Relaxed structures: CaHgF4

In CaHgF4, every Ca atom was replaced by Mg, Sr or Ba. Each began in the structure of CaHgF4, and the atoms and the lattice relaxed within its symmetry.

CaHgF4 (P4/mmm), relaxed in HSE06 (VASP):
{"group": "P4/mmm", "cell": {"a": 3.91, "c": 5.541}, "sites": [["Ca", "1a", 0, 0, 0], ["F", "4i", 0, 0.5, 0.2443], ["Hg", "1d", 0.5, 0.5, 0.5]]}

CaHgF4 (P4/mmm), relaxed in PBEsol (VASP):
{"group": "P4/mmm", "cell": {"a": 3.882, "c": 5.505}, "sites": [["Ca", "1a", 0, 0, 0], ["F", "4i", 0, 0.5, 0.2425], ["Hg", "1d", 0.5, 0.5, 0.5]]}

CaHgF4 (P4/mmm), relaxed in LDA (Quantum ESPRESSO):
{"group": "P4/mmm", "cell": {"a": 3.815, "c": 5.418}, "sites": [["Ca", "1a", 0, 0, 0], ["F", "4i", 0, 0.5, 0.2418], ["Hg", "1d", 0.5, 0.5, 0.5]]}

CaHgF4 (P4/mmm), relaxed in r2SCAN+D3(BJ) (VASP):
{"group": "P4/mmm", "cell": {"a": 3.882, "c": 5.509}, "sites": [["Ca", "1a", 0, 0, 0], ["F", "4i", 0, 0.5, 0.243], ["Hg", "1d", 0.5, 0.5, 0.5]]}

CaHgF4 (P4/mmm), relaxed in BLYP (SIESTA):
{"group": "P4/mmm", "cell": {"a": 3.958, "c": 5.565}, "sites": [["Ca", "1a", 0, 0, 0], ["F", "4i", 0, 0.5, 0.2426], ["Hg", "1d", 0.5, 0.5, 0.5]]}

MgHgF4 (P4/mmm), unstable to distortion according to a learned potential, relaxed in PBEsol (VASP):
{"group": "P4/mmm", "cell": {"a": 3.662, "c": 5.424}, "sites": [["F", "4i", 0, 0.5, 0.2221], ["Hg", "1d", 0.5, 0.5, 0.5], ["Mg", "1a", 0, 0, 0]]}

MgHgF4 (P4/mmm), unstable to distortion according to a learned potential, relaxed in r2SCAN (VASP):
{"group": "P4/mmm", "cell": {"a": 3.655, "c": 5.439}, "sites": [["F", "4i", 0, 0.5, 0.2211], ["Hg", "1d", 0.5, 0.5, 0.5], ["Mg", "1a", 0, 0, 0]]}

MgHgF4 (P4/mmm), unstable to distortion according to a learned potential, relaxed in LDA (Quantum ESPRESSO):
{"group": "P4/mmm", "cell": {"a": 3.604, "c": 5.356}, "sites": [["F", "4i", 0, 0.5, 0.2216], ["Hg", "1d", 0.5, 0.5, 0.5], ["Mg", "1a", 0, 0, 0]]}

MgHgF4 (P4/mmm), unstable to distortion according to a learned potential, relaxed in BLYP (SIESTA):
{"group": "P4/mmm", "cell": {"a": 3.739, "c": 5.49}, "sites": [["F", "4i", 0, 0.5, 0.2237], ["Hg", "1d", 0.5, 0.5, 0.5], ["Mg", "1a", 0, 0, 0]]}

SrHgF4 (P4/mmm), unstable to distortion according to a learned potential, relaxed in HSE06 (VASP):
{"group": "P4/mmm", "cell": {"a": 4.031, "c": 5.69}, "sites": [["F", "4i", 0, 0.5, 0.2574], ["Hg", "1d", 0.5, 0.5, 0.5], ["Sr", "1a", 0, 0, 0]]}

SrHgF4 (P4/mmm), unstable to distortion according to a learned potential, relaxed in PBEsol (VASP):
{"group": "P4/mmm", "cell": {"a": 4.009, "c": 5.643}, "sites": [["F", "4i", 0, 0.5, 0.2565], ["Hg", "1d", 0.5, 0.5, 0.5], ["Sr", "1a", 0, 0, 0]]}

SrHgF4 (P4/mmm), unstable to distortion according to a learned potential, relaxed in LDA (Quantum ESPRESSO):
{"group": "P4/mmm", "cell": {"a": 3.942, "c": 5.549}, "sites": [["F", "4i", 0, 0.5, 0.2565], ["Hg", "1d", 0.5, 0.5, 0.5], ["Sr", "1a", 0, 0, 0]]}

SrHgF4 (P4/mmm), unstable to distortion according to a learned potential, relaxed in BLYP (SIESTA):
{"group": "P4/mmm", "cell": {"a": 4.09, "c": 5.694}, "sites": [["F", "4i", 0, 0.5, 0.256], ["Hg", "1d", 0.5, 0.5, 0.5], ["Sr", "1a", 0, 0, 0]]}

BaHgF4 (P4/mmm), unstable to distortion according to a learned potential, relaxed in PBEsol (VASP):
{"group": "P4/mmm", "cell": {"a": 4.114, "c": 5.888}, "sites": [["Ba", "1a", 0, 0, 0], ["F", "4i", 0, 0.5, 0.2715], ["Hg", "1d", 0.5, 0.5, 0.5]]}

BaHgF4 (P4/mmm), unstable to distortion according to a learned potential, relaxed in r2SCAN (VASP):
{"group": "P4/mmm", "cell": {"a": 4.13, "c": 5.936}, "sites": [["Ba", "1a", 0, 0, 0], ["F", "4i", 0, 0.5, 0.2731], ["Hg", "1d", 0.5, 0.5, 0.5]]}

BaHgF4 (P4/mmm), unstable to distortion according to a learned potential, relaxed in LDA (Quantum ESPRESSO):
{"group": "P4/mmm", "cell": {"a": 4.056, "c": 5.836}, "sites": [["Ba", "1a", 0, 0, 0], ["F", "4i", 0, 0.5, 0.2746], ["Hg", "1d", 0.5, 0.5, 0.5]]}

BaHgF4 (P4/mmm), unstable to distortion according to a learned potential, relaxed in r2SCAN+D3(BJ) (VASP):
{"group": "P4/mmm", "cell": {"a": 4.116, "c": 5.924}, "sites": [["Ba", "1a", 0, 0, 0], ["F", "4i", 0, 0.5, 0.2732], ["Hg", "1d", 0.5, 0.5, 0.5]]}

BaHgF4 (P4/mmm), unstable to distortion according to a learned potential, relaxed in BLYP (SIESTA):
{"group": "P4/mmm", "cell": {"a": 4.209, "c": 5.951}, "sites": [["Ba", "1a", 0, 0, 0], ["F", "4i", 0, 0.5, 0.2718], ["Hg", "1d", 0.5, 0.5, 0.5]]}

SrHgF4 (P4/mmm), held on the lattice of CaHgF4, relaxed in HSE06 (VASP):
{"group": "P4/mmm", "cell": {"a": 3.91, "c": 5.541}, "sites": [["F", "4i", 0, 0.5, 0.2569], ["Hg", "1d", 0.5, 0.5, 0.5], ["Sr", "1a", 0, 0, 0]]}

SrHgF4 (P4/mmm), held on the lattice of CaHgF4, relaxed in PBEsol (VASP):
{"group": "P4/mmm", "cell": {"a": 3.882, "c": 5.505}, "sites": [["F", "4i", 0, 0.5, 0.2561], ["Hg", "1d", 0.5, 0.5, 0.5], ["Sr", "1a", 0, 0, 0]]}

SrHgF4 (P4/mmm), held on the lattice of CaHgF4, relaxed in r2SCAN (VASP):
{"group": "P4/mmm", "cell": {"a": 3.894, "c": 5.525}, "sites": [["F", "4i", 0, 0.5, 0.2567], ["Hg", "1d", 0.5, 0.5, 0.5], ["Sr", "1a", 0, 0, 0]]}

SrHgF4 (P4/mmm), held on the lattice of CaHgF4, relaxed in LDA (Quantum ESPRESSO):
{"group": "P4/mmm", "cell": {"a": 3.815, "c": 5.418}, "sites": [["F", "4i", 0, 0.5, 0.2559], ["Hg", "1d", 0.5, 0.5, 0.5], ["Sr", "1a", 0, 0, 0]]}

SrHgF4 (P4/mmm), held on the lattice of CaHgF4, relaxed in BLYP (SIESTA):
{"group": "P4/mmm", "cell": {"a": 3.958, "c": 5.565}, "sites": [["F", "4i", 0, 0.5, 0.2555], ["Hg", "1d", 0.5, 0.5, 0.5], ["Sr", "1a", 0, 0, 0]]}
